Relaxed structures from a DFT study of interstitial H in amorphous InGaZnO4 (cooled at 3 K/ps)

They can include metastable forms and reference structures, such as a clean host or a free molecule. Learned potentials proposed many of the starting structures, and made any amorphous part.

A periodic cell (Ga24HIn24O96Zn24, charge +1), relaxed in HSE06:
169
Lattice="12.854 0 0 0 12.854 0 0 0 12.854" pbc="T T T"
In 3.446 3.986 0.011
Ga 8.792 7.105 0.046
O 0.229 7.87 0.146
H 8.066 9.956 0.272
In 5.966 11.725 0.408
O 12.609 2.404 0.491
O 5.101 2.736 0.663
O 10.588 9.825 0.695
O 1.8 12.825 0.732
In 11.677 11.548 0.809
Ga 11.943 4.088 0.854
Zn 1.386 6.167 0.875
Ga 1.731 8.874 1.035
O 7.704 10.516 0.999
O 9.832 12.586 1.042
O 7.226 7.158 1.098
In 3.675 0.984 1.223
O 10.276 7.122 1.198
Ga 11.653 8.437 1.23
O 7.865 2.641 1.324
In 5.436 6.119 1.258
Zn 9.683 1.722 1.443
O 0.34 10.145 1.36
O 2.498 2.741 1.482
Zn 8.631 4.498 1.561
O 3.424 5.325 1.739
O 2.898 10.184 1.748
O 10.436 3.622 1.808
O 0.176 5.105 1.888
O 5.52 0.305 1.963
In 0.817 1.666 2.096
O 4.81 7.915 2.218
O 1.747 7.493 2.338
In 6.966 8.796 2.322
Zn 9.035 11.066 2.409
O 12.521 12.702 2.41
In 6.058 2.672 2.572
O 5.723 10.466 2.618
In 1.463 11.476 2.572
O 6.078 4.819 2.73
Ga 4.186 9.56 2.829
O 2.41 0.406 3.092
Zn 2.997 3.949 3.147
Zn 3.385 6.819 3.106
O 11.818 8.288 3.147
O 8.775 9.089 3.249
O 8.629 5.484 3.255
O 10.26 1.363 3.364
In 10.054 6.987 3.363
Zn 6.1 12.161 3.577
O 4.249 2.541 3.663
In 0.395 6.218 3.71
O 0.001 2.516 3.814
O 7.997 12.192 3.787
Ga 11.422 0.025 3.875
In 11.028 3.54 3.879
O 10.599 11.168 3.855
Ga 6.984 5.735 4.047
O 11.402 5.531 4.201
Ga 11.73 9.73 4.302
Ga 3.558 1.019 4.376
O 6.915 2.194 4.37
O 6.659 7.588 4.398
O 0.619 10.531 4.357
O 1.808 4.664 4.604
O 3.645 9.427 4.567
In 8.681 1.366 4.702
O 3.979 6.324 4.81
O 4.559 12.382 4.78
Zn 8.27 8.497 5.075
O 1.235 7.345 5.245
Zn 1.821 9.132 5.19
O 9.945 7.641 5.348
Zn 8.917 11.38 5.286
Zn 1.125 2.86 5.37
O 12.158 0.218 5.54
O 10 2.953 5.587
O 6.742 4.983 5.69
In 4.896 7.988 5.71
O 2.498 1.506 5.776
Zn 6.353 3.082 5.95
Ga 2.465 6.061 5.91
Ga 3.986 11.207 6.072
O 9.198 0.153 6.243
O 11.674 9.904 6.188
In 0.247 11.48 6.399
Zn 11.256 1.622 6.529
O 8.562 9.871 6.469
O 5.246 9.957 6.526
O 2.229 10.652 6.609
Zn 10.438 6.588 6.796
O 0.123 2.652 7.127
O 4.987 2.602 7.169
O 3.468 7.282 7.195
Ga 3.55 1.536 7.278
Ga 6.96 5.798 7.292
O 1.507 5.436 7.407
O 6.327 7.587 7.372
Ga 10.253 9.669 7.373
O 3.948 12.549 7.503
O 7.671 2.737 7.556
O 11.299 5.086 7.579
In 9.553 3.842 7.706
In 6.844 9.812 7.747
O 8.7 5.796 7.792
Zn 8.485 0.873 7.866
Ga 0.081 4.381 7.852
O 10.298 1.956 8.129
O 10.245 8.056 8.239
O 6.902 11.897 8.256
O 10.25 11.119 8.474
O 0.498 12.009 8.47
O 2.574 2.306 8.587
O 5.866 5.069 8.602
Zn 1.825 7.038 8.569
In 4.793 6.903 8.817
In 2.285 10.826 8.802
In 6.088 2.915 8.928
Ga 5.239 12.288 8.865
In 0.723 1.541 9.013
O 1.682 8.885 9.152
Zn 8.693 7.14 9.335
Zn 2.72 4.035 9.539
Zn 8.527 11.507 9.524
O 0.592 3.912 9.64
O 7.622 9.607 9.61
O 4.211 10.919 9.602
O 5.144 1.084 9.666
O 3.146 5.933 9.708
O 8.635 0.666 9.811
Zn 11.391 7.676 9.754
In 11.648 11.622 9.926
O 11.842 1.061 10.041
Ga 10.033 1.887 10.011
O 9.745 3.74 9.967
O 0.239 6.808 10.099
O 7.036 6.976 10.34
O 4.777 8.266 10.416
O 1.999 0.551 10.537
O 11.779 9.503 10.611
Ga 3.712 1.234 10.831
O 6.743 3.418 10.816
O 9.994 6.755 10.776
Ga 0.362 5.19 10.974
Zn 6.507 5.29 11.016
Ga 6.691 8.743 10.992
O 3.51 3.034 11.057
In 0.858 8.721 11.07
Ga 3.923 9.787 11.183
O 2.116 10.618 11.183
O 9.786 11.459 11.153
Ga 9.98 4.976 11.257
Zn 3.458 6.737 11.471
Zn 10.04 9.591 11.668
Ga 1.601 12.233 11.899
O 12.547 12.18 11.878
Zn 11.998 1.319 11.968
O 10.002 1.617 11.989
O 11.707 4.759 11.993
O 1.847 5.301 12.09
O 8.352 8.706 12.052
O 5.556 10.044 12.063
Ga 9.098 12.838 12.135
O 4.903 5.584 12.203
O 4.291 0.144 12.251
O 7.298 0.203 12.33
O 2.74 8.402 12.267
In 6.772 2.177 12.399
O 8.649 5.243 12.557

A periodic cell (Ga24HIn24O96Zn24, charge -1), relaxed in r2SCAN:
169
Lattice="12.854 0 0 0 12.854 0 0 0 12.854" pbc="T T T"
In 3.416 4.041 0.008
O 0.274 7.845 0.144
O 12.701 2.496 0.422
In 6.156 11.737 0.515
O 10.643 9.746 0.623
O 1.999 12.815 0.684
O 5.082 2.936 0.802
Ga 11.928 4.134 0.801
O 9.967 12.783 0.789
Zn 1.402 6.191 0.9
In 11.627 11.518 0.898
O 7.941 10.689 1.014
O 10.276 6.999 1.137
Ga 11.62 8.316 1.121
Ga 1.744 8.91 1.059
In 3.727 1.08 1.268
O 7.825 2.63 1.288
In 5.487 6.011 1.343
O 7.398 6.837 1.266
O 0.42 10.223 1.308
Zn 9.629 1.745 1.394
O 2.51 2.824 1.526
Zn 8.576 4.483 1.528
O 10.418 3.638 1.735
O 3.413 5.377 1.764
In 7.114 8.846 1.81
O 2.966 10.157 1.814
O 0.156 5.13 1.88
O 5.581 0.387 2.022
In 0.818 1.807 2.126
O 4.932 7.925 2.144
O 12.631 12.828 2.33
O 1.765 7.53 2.368
O 5.822 10.5 2.451
In 1.549 11.551 2.507
In 6.124 2.643 2.649
Zn 9.001 10.966 2.642
Ga 4.334 9.554 2.818
O 6.04 4.777 2.897
O 2.42 0.504 3.089
Zn 3.434 6.899 3.077
O 11.836 8.232 3.064
O 8.735 8.958 3.149
Zn 3.095 4.006 3.194
O 10.288 1.383 3.302
O 8.699 5.324 3.317
In 9.997 6.984 3.346
O 10.849 11.144 3.359
Zn 6.122 12.124 3.606
O 4.275 2.556 3.743
In 0.383 6.279 3.704
Ga 11.462 0.037 3.754
In 10.958 3.596 3.828
O 8.059 12.254 3.757
O 12.816 2.564 3.872
Ga 7.056 5.716 4.11
Ga 11.804 9.747 4.148
O 11.399 5.565 4.205
O 0.692 10.537 4.284
Ga 3.558 1.028 4.42
O 6.966 2.103 4.426
O 1.826 4.672 4.615
O 6.669 7.5 4.553
O 3.8 9.459 4.588
In 8.761 1.258 4.701
O 3.979 6.329 4.763
O 4.508 12.338 4.755
Zn 8.22 8.574 5.023
Zn 1.895 9.151 5.12
O 1.276 7.377 5.255
O 9.889 7.649 5.335
H 6.448 10.756 5.279
Zn 1.166 2.911 5.368
O 12.046 0.173 5.488
O 10.006 2.912 5.564
Zn 7.813 11.483 5.644
O 6.887 4.895 5.737
O 2.464 1.476 5.818
In 4.925 7.931 5.772
Ga 2.488 6.047 5.906
Zn 6.424 3.023 5.973
O 11.627 9.946 6.034
Ga 4.028 11.108 6.048
O 8.819 0.042 6.338
In 0.242 11.473 6.348
Zn 11.381 1.705 6.462
O 2.211 10.624 6.546
O 8.504 9.788 6.556
Zn 10.415 6.659 6.827
O 4.913 9.788 6.975
O 5.022 2.514 7.129
O 0.175 2.652 7.125
O 3.516 7.133 7.211
Ga 3.572 1.479 7.296
Ga 7.004 5.764 7.317
Ga 10.241 9.703 7.284
O 11.319 5.084 7.438
O 1.522 5.414 7.417
O 6.341 7.531 7.443
O 3.957 12.48 7.516
O 7.702 2.763 7.618
In 9.564 3.874 7.61
In 6.785 9.671 7.814
Zn 8.528 0.943 7.939
Ga 0.073 4.389 7.858
O 8.731 5.852 7.863
O 10.348 1.948 8.042
O 10.286 8.111 8.248
O 10.295 11.138 8.431
O 6.915 11.743 8.401
O 0.577 12.04 8.41
O 5.811 4.995 8.501
O 2.612 2.284 8.614
Zn 1.867 7.024 8.55
In 2.373 10.807 8.732
In 6.061 2.933 8.934
In 4.846 6.832 8.901
Ga 5.249 12.254 8.903
In 0.768 1.427 8.965
O 1.916 8.842 9.168
Zn 8.62 7.34 9.343
Zn 2.686 4.057 9.517
Zn 8.592 11.442 9.462
O 5.132 1.091 9.606
O 0.589 3.945 9.641
O 7.697 9.355 9.647
O 4.2 11.004 9.748
O 9.859 3.817 9.811
O 3.141 5.941 9.766
O 8.772 0.683 9.852
Ga 10.178 1.967 9.928
Zn 11.299 7.875 9.903
O 11.894 1.025 10.026
In 11.638 11.552 9.989
O 0.18 6.857 10.069
O 6.917 6.856 10.296
O 4.753 8.304 10.462
O 12.034 9.574 10.479
O 2.038 0.536 10.563
Ga 3.71 1.302 10.792
O 6.713 3.348 10.848
Ga 0.356 5.253 10.949
O 9.874 6.842 10.882
O 3.522 3.105 11.032
Ga 6.58 8.641 11.015
In 0.956 8.709 11.045
O 9.692 11.421 11.142
Ga 9.978 4.984 11.162
Zn 6.65 5.204 11.194
O 2.123 10.611 11.241
Ga 3.917 9.838 11.276
Zn 3.502 6.76 11.522
Ga 9.142 0.193 11.899
O 10.079 1.836 11.855
Ga 1.552 12.217 11.906
O 12.53 12.211 11.938
Zn 11.991 1.312 12.014
O 11.681 4.838 11.954
O 1.827 5.339 12.097
O 4.938 5.606 12.242
O 5.55 10.087 12.153
O 7.356 0.207 12.27
O 4.604 0.561 12.263
O 2.786 8.406 12.329
O 7.972 8.535 12.286
In 6.49 2.048 12.405
O 8.582 5.115 12.427
Zn 9.104 10.091 12.394
Ga 8.832 6.968 12.789

A periodic cell (Ga24HIn24O96Zn24, charge -1), relaxed in HSE06:
169
Lattice="12.854 0 0 0 12.854 0 0 0 12.854" pbc="T T T"
In 3.416 4.04 0.022
O 0.257 7.866 0.152
O 12.699 2.479 0.436
In 6.172 11.72 0.506
O 10.655 9.776 0.636
O 2.02 12.797 0.681
O 5.083 2.927 0.807
Ga 11.931 4.114 0.807
O 9.974 12.779 0.784
Zn 1.365 6.204 0.886
In 11.642 11.534 0.894
O 7.929 10.666 1.029
O 10.255 7.034 1.143
Ga 11.608 8.334 1.132
Ga 1.736 8.908 1.065
O 7.354 6.898 1.229
In 3.733 1.073 1.25
O 7.82 2.624 1.287
O 0.425 10.236 1.31
Zn 9.619 1.728 1.416
In 5.474 6.03 1.351
O 2.515 2.801 1.517
Zn 8.592 4.468 1.527
O 10.428 3.623 1.754
O 3.421 5.359 1.775
O 2.949 10.141 1.844
O 0.155 5.119 1.877
In 7.112 8.852 1.869
O 5.569 0.353 1.986
In 0.828 1.798 2.126
O 4.907 7.913 2.169
O 12.637 12.827 2.334
O 1.749 7.516 2.363
O 5.814 10.476 2.457
In 1.551 11.551 2.503
In 6.126 2.663 2.641
Zn 9.002 10.972 2.655
Ga 4.324 9.542 2.83
O 6.052 4.791 2.881
O 2.415 0.496 3.084
Zn 3.416 6.883 3.082
O 11.822 8.247 3.068
Zn 3.106 3.991 3.195
O 8.736 8.97 3.172
O 10.288 1.367 3.317
O 8.683 5.37 3.285
In 10.012 6.983 3.352
O 10.849 11.154 3.378
Zn 6.114 12.114 3.585
O 4.287 2.533 3.722
In 0.395 6.249 3.703
Ga 11.474 0.036 3.762
In 10.981 3.581 3.834
O 8.045 12.259 3.767
O 12.828 2.557 3.864
Ga 7.054 5.73 4.105
Ga 11.806 9.757 4.148
O 11.408 5.551 4.173
O 0.69 10.54 4.285
Ga 3.559 1.015 4.406
O 6.991 2.147 4.408
O 1.829 4.667 4.612
O 6.66 7.508 4.556
O 3.798 9.443 4.596
In 8.755 1.264 4.696
O 4.5 12.324 4.737
O 3.967 6.331 4.777
Zn 8.228 8.559 5.037
Zn 1.893 9.148 5.109
O 1.274 7.368 5.236
O 9.882 7.616 5.333
H 6.438 10.766 5.324
Zn 1.173 2.904 5.372
O 12.06 0.171 5.494
O 10.017 2.912 5.555
O 6.888 4.913 5.731
Zn 7.833 11.491 5.653
O 2.497 1.495 5.81
In 4.918 7.922 5.777
Ga 2.48 6.05 5.911
Zn 6.429 3.042 5.967
O 11.63 9.952 6.036
Ga 4.038 11.105 6.043
O 8.818 0.072 6.334
In 0.245 11.467 6.341
Zn 11.381 1.711 6.462
O 2.213 10.631 6.54
O 8.514 9.789 6.562
Zn 10.416 6.662 6.847
O 4.914 9.78 6.968
O 5.035 2.524 7.133
O 0.182 2.646 7.135
O 3.516 7.13 7.219
Ga 3.59 1.488 7.296
Ga 7.003 5.765 7.317
Ga 10.249 9.707 7.291
O 11.32 5.071 7.437
O 1.508 5.42 7.41
O 6.331 7.525 7.439
O 3.981 12.491 7.486
O 7.708 2.789 7.625
In 9.571 3.884 7.633
In 6.782 9.673 7.794
Zn 8.538 0.976 7.934
Ga 0.074 4.382 7.864
O 8.726 5.85 7.867
O 10.353 1.969 8.047
O 10.308 8.117 8.244
O 10.303 11.135 8.442
O 6.9 11.725 8.416
O 0.598 12.033 8.391
O 5.811 4.995 8.496
O 2.606 2.268 8.613
Zn 1.875 7.02 8.561
In 2.364 10.781 8.708
In 0.782 1.384 8.949
In 6.069 2.94 8.93
In 4.849 6.828 8.9
Ga 5.237 12.256 8.891
O 1.899 8.845 9.172
Zn 8.614 7.335 9.354
Zn 2.667 4.054 9.537
Zn 8.589 11.449 9.455
O 5.114 1.099 9.58
O 0.588 3.971 9.646
O 7.682 9.327 9.611
O 4.171 11.009 9.72
O 8.781 0.682 9.842
O 9.857 3.813 9.831
O 3.152 5.944 9.767
Ga 10.186 1.962 9.927
Zn 11.306 7.88 9.907
O 11.907 1.01 10.005
In 11.622 11.546 10.007
O 0.187 6.869 10.097
O 6.899 6.841 10.299
O 4.754 8.307 10.459
O 12.046 9.584 10.481
O 2.035 0.541 10.571
Ga 3.701 1.32 10.777
O 6.679 3.335 10.855
O 9.883 6.832 10.866
O 3.498 3.112 11.048
Ga 0.355 5.263 10.961
Ga 6.585 8.633 10.996
In 0.958 8.72 11.052
O 9.683 11.424 11.142
Ga 9.981 4.99 11.173
Zn 6.626 5.196 11.208
Ga 3.918 9.844 11.255
O 2.133 10.606 11.253
Zn 3.501 6.76 11.525
O 10.097 1.816 11.84
Ga 9.144 0.195 11.899
Ga 1.562 12.212 11.903
O 12.539 12.212 11.936
Zn 12.005 1.312 11.998
O 11.683 4.83 11.965
O 1.827 5.337 12.105
O 5.544 10.112 12.128
O 4.605 0.595 12.241
O 8.003 8.541 12.223
O 7.361 0.21 12.281
O 4.927 5.604 12.265
O 2.768 8.4 12.33
In 6.469 2.032 12.405
O 8.589 5.135 12.441
Zn 9.111 10.095 12.413
Ga 8.816 6.986 12.794

A periodic cell (Ga24HIn24O96Zn24, charge -1), relaxed in r2SCAN:
169
Lattice="12.854 0 0 0 12.854 0 0 0 12.854" pbc="T T T"
O 0.275 7.811 0.114
H 4.321 11.877 0.264
O 12.667 2.368 0.481
In 6.114 11.648 0.544
O 1.783 12.717 0.726
O 5.435 3.556 0.796
Ga 11.964 4.045 0.842
In 11.651 11.574 0.793
Zn 1.523 6.017 0.924
O 10.543 9.866 0.939
O 9.926 12.777 0.856
Ga 1.738 8.803 1.027
O 7.88 10.65 1.032
O 10.343 7.09 1.107
In 3.66 0.725 1.193
In 5.549 5.757 1.238
O 7.384 6.762 1.201
Ga 11.704 8.447 1.177
O 0.333 10.097 1.271
Zn 9.639 1.705 1.529
O 2.607 2.63 1.45
O 7.862 2.584 1.452
Zn 8.621 4.426 1.605
O 3.379 5.278 1.676
O 10.469 3.576 1.83
In 7.041 8.758 1.757
O 2.877 10.074 1.843
O 0.181 5.065 1.895
O 5.579 0.578 2.056
In 0.856 1.597 2.093
O 4.971 7.88 2.134
O 1.806 7.436 2.348
O 5.796 10.482 2.54
O 12.514 12.613 2.464
Zn 9.031 10.838 2.596
In 1.401 11.329 2.648
In 6.022 2.697 2.686
Ga 4.3 9.5 2.796
Zn 3.534 6.767 2.993
O 2.398 0.293 3.103
Zn 2.968 3.925 3.086
O 5.939 4.828 3.062
O 11.881 8.191 3.099
O 8.683 8.854 3.108
In 10.02 6.962 3.238
O 10.28 1.254 3.414
O 8.672 5.369 3.364
Zn 6.128 12.205 3.558
In 0.366 6.289 3.667
O 0.043 2.507 3.791
O 4.183 2.582 3.785
In 11.068 3.545 3.883
O 8.008 12.114 3.874
Ga 11.374 12.707 3.91
O 10.54 10.988 4.002
O 11.374 5.559 4.218
Ga 7.033 5.725 4.175
Ga 3.537 0.995 4.364
O 0.535 10.377 4.407
O 6.827 2.048 4.487
Ga 11.583 9.428 4.519
O 1.795 4.659 4.591
O 3.706 9.454 4.555
In 8.665 1.334 4.702
O 6.747 7.504 4.666
O 3.963 6.365 4.766
O 4.585 12.378 4.761
Zn 8.322 8.535 5.006
O 10.229 7.941 5.234
Zn 1.871 9.076 5.176
Zn 1.153 2.856 5.347
O 1.173 7.326 5.316
Zn 8.885 11.371 5.433
O 12.155 0.157 5.541
O 9.978 2.937 5.555
In 4.929 7.982 5.712
O 2.442 1.412 5.785
O 6.816 4.907 5.808
Ga 2.465 6.036 5.861
Zn 6.318 3.047 6.004
Ga 4.015 11.152 6.006
O 9.218 0.165 6.299
O 11.73 9.871 6.379
In 0.296 11.432 6.397
Zn 11.219 1.545 6.493
O 8.578 9.801 6.526
O 5.295 9.958 6.54
O 2.277 10.603 6.581
Zn 10.519 6.726 6.725
O 0.101 2.626 7.076
O 3.426 7.284 7.136
O 4.887 2.666 7.184
Ga 3.543 1.475 7.255
O 11.303 5.115 7.373
O 1.598 5.308 7.431
Ga 6.953 5.835 7.352
O 6.29 7.603 7.469
Ga 10.262 9.673 7.492
O 3.966 12.492 7.492
O 7.631 2.7 7.606
In 9.522 3.869 7.571
O 8.741 5.871 7.704
Ga 0.027 4.365 7.789
In 6.848 9.759 7.823
Zn 8.431 0.854 7.915
O 10.275 1.972 8.066
O 10.263 8.031 8.31
O 6.951 11.901 8.279
Zn 1.748 7.097 8.48
O 10.194 11.158 8.528
O 0.574 12.055 8.455
O 2.565 2.194 8.616
O 5.82 5.096 8.631
In 4.709 6.932 8.814
In 2.372 10.855 8.79
In 0.668 1.449 8.93
Ga 5.271 12.297 8.866
In 6.014 2.956 8.967
O 1.758 8.911 9.098
Zn 2.592 4.221 9.205
Zn 8.735 7.096 9.34
O 5.101 1.097 9.611
O 0.535 3.929 9.573
Zn 8.504 11.467 9.603
O 3.006 6.103 9.681
O 7.655 9.584 9.691
O 4.297 10.946 9.664
O 9.812 3.823 9.797
O 8.686 0.658 9.871
Ga 10.064 1.958 9.928
O 11.809 1.025 10.007
Zn 11.298 7.823 10.003
In 11.59 11.557 10.015
O 0.177 6.83 10.071
O 7.078 6.915 10.297
O 4.803 8.31 10.359
O 1.963 0.697 10.642
Ga 3.572 1.62 10.551
O 3.662 3.456 10.628
O 11.955 9.565 10.576
O 6.797 3.401 10.823
Ga 0.378 5.208 10.937
Zn 6.408 5.257 10.938
O 9.938 6.724 10.909
Ga 6.653 8.641 11.001
In 0.941 8.725 11.03
O 2.178 10.674 11.14
Ga 10.019 4.867 11.237
Ga 3.995 9.793 11.243
O 9.69 11.462 11.261
Zn 3.383 6.708 11.496
Zn 11.95 1.355 11.947
O 10.017 1.833 11.859
Ga 1.552 12.243 11.86
O 12.526 12.214 11.87
Ga 9.049 0.218 11.989
O 11.746 4.69 11.963
O 1.854 5.227 12.07
O 4.886 5.703 12.116
O 5.644 9.911 12.131
O 7.237 0.26 12.33
O 4.369 1.535 12.261
O 2.782 8.436 12.253
O 8.088 8.504 12.274
In 6.513 2.196 12.471
Zn 9.138 10.072 12.46
O 8.757 5.032 12.572
In 3.53 3.826 12.707
Ga 8.877 6.904 12.786

A periodic cell (Ga24HIn24O96Zn24, charge -1), relaxed in HSE06:
169
Lattice="12.854 0 0 0 12.854 0 0 0 12.854" pbc="T T T"
O 0.249 7.849 0.129
O 12.691 2.37 0.484
In 6.117 11.606 0.511
H 4.324 11.738 0.465
O 1.812 12.723 0.717
O 5.389 3.514 0.771
Ga 11.967 4.033 0.847
In 11.657 11.59 0.8
Zn 1.448 6.087 0.908
O 9.894 12.728 0.901
Ga 1.723 8.83 1.034
O 10.546 9.896 0.953
O 7.822 10.547 1.043
O 10.317 7.128 1.123
In 3.682 0.716 1.208
In 5.537 5.785 1.231
O 7.32 6.88 1.152
Ga 11.682 8.467 1.196
O 0.332 10.13 1.281
O 2.631 2.61 1.448
O 7.852 2.587 1.407
Zn 9.612 1.682 1.541
Zn 8.64 4.407 1.589
O 3.372 5.287 1.696
O 10.476 3.556 1.832
O 0.172 5.069 1.892
O 2.849 10.081 1.879
In 7.006 8.749 1.989
O 5.581 0.593 2.079
In 0.877 1.605 2.091
O 4.929 7.889 2.165
O 1.778 7.45 2.346
O 12.519 12.638 2.456
O 5.793 10.452 2.628
Zn 9.035 10.882 2.555
In 6.026 2.695 2.656
In 1.394 11.353 2.653
Ga 4.269 9.513 2.823
O 5.964 4.835 3.008
Zn 3.498 6.784 3.003
O 2.395 0.305 3.106
Zn 3.002 3.938 3.117
O 11.87 8.209 3.11
O 8.729 8.886 3.163
O 8.656 5.425 3.308
In 10.043 6.968 3.258
O 10.28 1.261 3.42
Zn 6.128 12.208 3.553
In 0.372 6.265 3.676
O 0.058 2.511 3.782
O 4.208 2.583 3.788
In 11.085 3.529 3.877
O 8.016 12.136 3.855
Ga 11.388 12.728 3.909
O 10.554 11.016 3.993
Ga 7.029 5.743 4.141
O 11.381 5.54 4.186
Ga 3.545 1.002 4.363
O 6.894 2.129 4.446
O 0.529 10.401 4.406
Ga 11.581 9.456 4.509
O 1.796 4.666 4.593
O 6.733 7.54 4.589
O 3.688 9.438 4.574
In 8.681 1.347 4.717
O 3.953 6.362 4.769
O 4.573 12.375 4.754
Zn 8.339 8.51 5.04
Zn 1.852 9.087 5.167
O 1.176 7.329 5.29
O 10.231 7.907 5.255
Zn 1.157 2.858 5.354
Zn 8.91 11.379 5.394
O 12.162 0.164 5.541
O 10.01 2.941 5.555
In 4.922 7.975 5.703
O 2.47 1.444 5.783
O 6.815 4.945 5.775
Ga 2.457 6.05 5.868
Zn 6.324 3.08 5.969
Ga 4.007 11.162 6.01
O 9.217 0.164 6.287
O 11.715 9.891 6.365
In 0.286 11.439 6.393
Zn 11.244 1.57 6.499
O 8.583 9.822 6.512
O 5.279 9.954 6.527
O 2.264 10.621 6.58
Zn 10.514 6.716 6.766
O 0.116 2.631 7.096
O 3.445 7.274 7.14
O 4.928 2.649 7.166
Ga 3.555 1.5 7.264
Ga 6.961 5.826 7.342
O 11.304 5.097 7.399
O 1.559 5.354 7.412
O 6.295 7.592 7.42
Ga 10.257 9.682 7.489
O 3.968 12.514 7.465
O 7.662 2.706 7.578
In 9.545 3.859 7.603
O 8.74 5.846 7.716
Ga 0.042 4.37 7.807
In 6.842 9.786 7.776
Zn 8.456 0.849 7.912
O 10.286 1.966 8.077
O 10.256 8.046 8.304
O 6.934 11.911 8.272
O 0.588 12.056 8.437
Zn 1.775 7.073 8.505
O 10.201 11.153 8.542
O 2.564 2.232 8.607
O 5.819 5.066 8.593
In 4.739 6.915 8.794
In 2.348 10.834 8.775
Ga 5.253 12.305 8.841
In 0.704 1.424 8.926
In 6.066 2.933 8.927
O 1.781 8.896 9.116
Zn 2.595 4.175 9.309
Zn 8.723 7.086 9.357
O 5.077 1.117 9.561
O 0.537 3.96 9.591
O 7.618 9.583 9.626
O 4.268 10.949 9.616
Zn 8.495 11.452 9.603
O 3.057 6.049 9.67
O 9.791 3.783 9.838
O 8.694 0.643 9.866
Ga 10.076 1.928 9.941
O 11.842 1.018 9.997
Zn 11.305 7.831 9.985
In 11.572 11.554 10.037
O 0.192 6.851 10.091
O 7.008 6.9 10.229
O 4.762 8.283 10.351
O 1.986 0.66 10.621
Ga 3.611 1.556 10.63
O 11.981 9.575 10.552
O 3.536 3.367 10.802
O 6.732 3.377 10.817
O 9.969 6.69 10.845
Zn 6.378 5.242 10.934
Ga 0.362 5.23 10.951
Ga 6.652 8.639 10.959
In 0.944 8.731 11.033
O 2.186 10.671 11.137
Ga 10.014 4.875 11.242
Ga 3.989 9.799 11.195
O 9.685 11.445 11.271
Zn 3.408 6.745 11.469
Zn 11.988 1.361 11.936
O 10.049 1.769 11.87
Ga 1.559 12.233 11.861
O 12.53 12.213 11.88
Ga 9.059 0.186 12.012
O 11.739 4.688 11.975
O 5.651 9.941 12.032
O 1.836 5.292 12.079
O 4.877 5.707 12.133
O 8.186 8.476 12.069
O 4.484 1.276 12.243
O 2.758 8.446 12.262
O 7.258 0.231 12.357
In 6.48 2.156 12.458
Zn 9.126 10.047 12.485
O 8.749 5.082 12.578
In 3.467 3.907 12.787
Ga 8.848 6.943 12.814
